Relaxed surfaces of W2BeB (Amm2)

Miller indices refer to the conventional cell with roughly a = 3.2 Å, b = 3.2 Å, c = 8.6 Å. A slab's termination, or an adsorbate's site, needn't be the most stable one. Unless it was free, the lattice is the bulk crystal's, which may come from another functional.

A (001) slab (4 B, 4 Be and 8 W atoms), relaxed in r2SCAN with the first 8 atoms held:
16
Lattice="3.1702 0 0 0 3.1786 0 0 0 30.7677" pbc="T T F"
B 1.585 1.589 11.655
W 0 0 12.354
W 1.585 1.589 14.104
Be 0 0 14.828
B 1.585 0 15.94
W 0 1.589 16.639
W 1.585 0 18.389
Be 0 1.589 19.113
B 1.585 0 7.582
W 0 1.589 8.021
W 1.585 0 9.836
Be 0 1.589 10.505
B 1.585 1.589 20.235
W 0 0 20.95
W 1.585 1.589 22.593
Be 0 0 23.57

A (111) slab (7 B, 7 Be and 14 W atoms), relaxed in r2SCAN with the first 12 atoms held:
28
Lattice="4.4892 0 0 1.1253 4.4295 0 0 0 28.5721" pbc="T T F"
B 1.119 3.185 11.713
W 3.364 3.861 11.89
W 4.483 1.124 12.333
Be 2.239 1.825 12.517
B 3.358 2.616 13.884
W 1.113 3.292 14.061
W 2.233 0.555 14.505
Be 4.477 1.256 14.688
B 1.107 2.047 16.055
W 3.352 2.723 16.233
W 5.597 4.416 16.676
Be 2.227 0.687 16.859
B 4.453 0.06 7.433
W 2.279 0.575 7.746
Be 2.225 2.979 7.73
W 4.477 2.301 8.02
B 3.355 3.73 9.537
W 1.143 4.411 9.765
W 2.244 1.692 10.1
Be 4.486 2.388 10.348
B 3.345 1.481 18.23
W 1.108 2.168 18.427
W 3.353 3.834 18.849
Be 4.487 0.143 19.032
W 3.307 1.578 20.485
B 1.035 0.866 20.676
W 1.083 3.194 20.854
Be 3.346 3.924 21.365

A (102) slab (6 B, 6 Be and 12 W atoms), relaxed in r2SCAN with the first 10 atoms held:
24
Lattice="3.1786 0 0 -1.5893 5.3302 0 0 0 29.4182" pbc="T T F"
B 1.589 1.505 11.854
Be 1.589 3.341 12.467
W 0 4.866 13.311
W 0 1.886 13.544
B 1.589 3.39 14.403
Be 1.589 5.227 15.016
W 1.589 1.422 15.859
W 0 3.771 16.093
B 1.589 5.276 16.951
Be 0 1.782 17.564
Be 0 4.838 7.275
W -0.001 1.081 8.268
W 1.591 3.449 8.557
B 0.001 4.955 9.24
Be 1.589 1.444 9.919
W 0 3.016 10.74
W 0 0.02 11.004
W 1.589 3.301 18.393
W 1.59 0.335 18.661
B 0 1.84 19.509
Be 0.001 3.693 20.031
W 1.59 5.18 20.992
W 1.589 2.271 21.145
B 0 3.774 21.834

A (013) slab (7 B, 7 Be and 14 W atoms), relaxed in r2SCAN with the first 12 atoms held:
28
Lattice="3.1702 0 0 0 6.4104 0 0 0 28.3152" pbc="T T F"
Be 0 4.018 11.619
W 0 0 11.904
W 1.585 2.352 12.143
B 1.585 4.761 12.446
Be 0 1.654 13.744
W 0 4.046 14.029
W 1.585 6.398 14.268
B 1.585 2.397 14.571
Be 0 5.7 15.869
W 0 1.682 16.153
W 1.585 4.034 16.392
B 1.585 0.033 16.696
Be 0 2.35 7.226
W 0 4.786 7.817
W 1.585 0.679 7.998
B 1.585 3.12 8.021
Be 0 6.405 9.538
W 0 2.386 9.749
W 1.585 4.709 9.984
B 1.585 0.76 10.325
Be 0 3.31 17.992
W 0 5.731 18.314
W 1.585 1.634 18.526
B 1.585 4.045 18.8
W 0 3.385 20.34
Be 0 0.979 20.474
W 1.585 5.684 20.491
B 1.585 1.8 20.832

A (104) slab (7 B, 7 Be and 14 W atoms), relaxed in r2SCAN with the first 12 atoms held:
28
Lattice="3.1786 0 0 -1.5893 7.6525 0 0 0 25.9528" pbc="T T F"
W 0 5.253 10.92
Be 0 1.241 11.195
B 1.589 6.958 11.229
W 1.589 2.96 11.482
W 1.589 0.227 12.695
B 0 1.932 13.004
Be 0 3.868 12.97
W 1.589 5.587 13.257
W 1.589 2.854 14.47
Be 0 6.494 14.745
B 0 4.558 14.779
W 0 0.561 15.033
W -0.001 0.057 7.512
Be 1.589 3.599 7.484
B 1.588 1.569 7.826
W 0.001 5.401 8.027
W 0 2.635 9.081
B 1.589 4.333 9.419
Be 1.59 6.273 9.438
W 1.589 0.316 9.734
W 1.589 5.498 16.287
Be 1.589 1.497 16.449
B 0 7.21 16.521
W 0 3.233 16.933
W 0 0.479 17.919
B 1.589 2.13 18.176
Be 1.589 4.132 18.524
W 0 5.923 18.467
